Relaxed point defects in TlPrTe2 (R-3m)

Each is one defect in a periodic cell, named by the atoms that it adds and removes. Nearby atoms may have rearranged, and its site needn't be the most stable one. Unless it was free, the lattice is the bulk crystal's, which may come from another functional.

One Te vacancy (Pr16Te31Tl16), relaxed in r2SCAN+rVV10:
63
Lattice="9.1222 -5.2667 -8.0713 0 10.5334 -8.0713 18.2443 10.5334 -8.0713" pbc="T T T"
Te 22.755 13.138 -22.015
Pr 24.985 14.425 -20.279
Pr 18.244 10.533 -20.167
Pr 22.789 10.523 -20.159
Pr 20.507 14.475 -20.159
Te 25.094 11.894 -18.354
Te 22.847 15.785 -18.354
Te 20.524 11.849 -18.333
Tl 18.244 5.256 -16.105
Tl 15.969 9.22 -16.118
Tl 20.52 9.22 -16.118
Tl 13.674 13.172 -16.105
Tl 18.244 13.161 -16.118
Te 13.733 2.605 -13.944
Te 18.244 2.626 -13.913
Te 9.122 2.655 -13.903
Te 6.86 6.573 -13.903
Te 11.384 6.573 -13.903
Te 15.961 6.583 -13.897
Te 20.527 6.583 -13.897
Te 13.682 10.531 -13.897
Te 18.244 10.533 -13.896
Te 9.122 10.591 -13.944
Te 11.397 14.487 -13.913
Te 15.965 14.485 -13.897
Pr 11.504 3.892 -12.207
Pr 9.122 8.017 -12.207
Pr 9.122 0.011 -12.081
Pr 13.7 -0.011 -12.088
Pr 15.981 3.941 -12.088
Pr 4.57 7.895 -12.081
Pr 13.674 7.895 -12.081
Pr 18.244 7.897 -12.084
Pr 6.841 11.87 -12.088
Pr 11.404 11.87 -12.088
Pr 15.961 11.851 -12.084
Te 15.965 1.316 -10.262
Te 11.394 1.36 -10.282
Te 13.641 5.252 -10.282
Te 18.244 5.265 -10.26
Te 6.875 9.188 -10.282
Te 11.369 9.188 -10.282
Te 15.955 9.212 -10.266
Te 20.534 9.212 -10.266
Te 9.122 13.168 -10.262
Te 13.682 13.168 -10.26
Te 18.244 13.177 -10.266
Tl 9.122 3.006 -8.364
Tl 7.164 6.397 -8.364
Tl 11.08 6.397 -8.364
Tl 6.844 -1.281 -8.064
Tl 11.401 -1.281 -8.064
Tl 2.312 6.567 -8.064
Tl 15.932 6.567 -8.064
Tl 4.591 10.514 -8.064
Tl 13.653 10.514 -8.064
Tl 18.244 10.533 -8.084
Tl 4.57 2.639 -8.034
Te 4.562 -0.002 -5.826
Te 2.279 3.952 -5.826
Te 6.848 3.953 -5.842
Pr 2.283 1.318 -4.012
Te 4.562 2.634 -2.189
